Relaxed surfaces of Zr3Sn (Cmcm)

Miller indices refer to the conventional cell with roughly a = 4.3 Å, b = 20.3 Å, c = 4.3 Å. A slab's termination, or an adsorbate's site, needn't be the most stable one. Unless it was free, the lattice is the bulk crystal's, which may come from another functional.

A (010) slab (2 Sn and 6 Zr atoms), relaxed in r2SCAN:
8
Lattice="4.2154 0 0 0 4.1829 0 0 0 23.2255" pbc="T T F"
Zr 1.054 0 7.906
Sn 3.162 2.091 7.964
Zr 3.162 0 10.264
Zr 1.054 2.091 10.406
Zr 3.162 2.091 12.819
Zr 1.054 0 12.962
Zr 3.162 0 15.32
Sn 1.054 2.091 15.262

A (010) slab with H added as an adsorbate (1 H, 4 Sn and 12 Zr atoms), relaxed in r2SCAN with the first 8 atoms held:
17
Lattice="4.2154 4.1829 0 -4.2154 4.1829 0 0 0 23.2255" pbc="T T F"
Sn -1.054 2.091 6.714
Zr -3.162 4.183 6.656
Zr 1.054 4.183 6.656
Sn -1.054 6.274 6.714
Zr -1.054 4.183 9.014
Zr 3.162 4.183 9.014
Zr 1.054 2.091 9.156
Zr 1.054 6.274 9.156
Zr -1.054 2.132 11.519
Zr -1.054 6.234 11.519
Zr -3.221 4.183 11.658
Zr 1.114 4.183 11.658
Sn 1.054 2.091 13.941
Sn 1.054 6.274 13.941
Zr 3.162 4.183 14.141
Zr -1.054 4.183 14.42
H -1.054 4.183 16.297

A (010) slab (4 Sn and 12 Zr atoms), relaxed in r2SCAN with the first 8 atoms held:
16
Lattice="4.2154 4.1829 0 -4.2154 4.1829 0 0 0 23.2255" pbc="T T F"
Sn -1.054 2.091 6.714
Zr -3.162 4.183 6.656
Zr 1.054 4.183 6.656
Sn -1.054 6.274 6.714
Zr -1.054 4.183 9.014
Zr 3.162 4.183 9.014
Zr 1.054 2.091 9.156
Zr 1.054 6.274 9.156
Zr -1.054 2.091 11.585
Zr -1.054 6.274 11.585
Zr -3.162 4.183 11.723
Zr 1.054 4.183 11.723
Sn 1.054 2.091 14.02
Sn 1.054 6.275 14.02
Zr -1.054 4.183 14.074
Zr 3.161 4.183 14.074
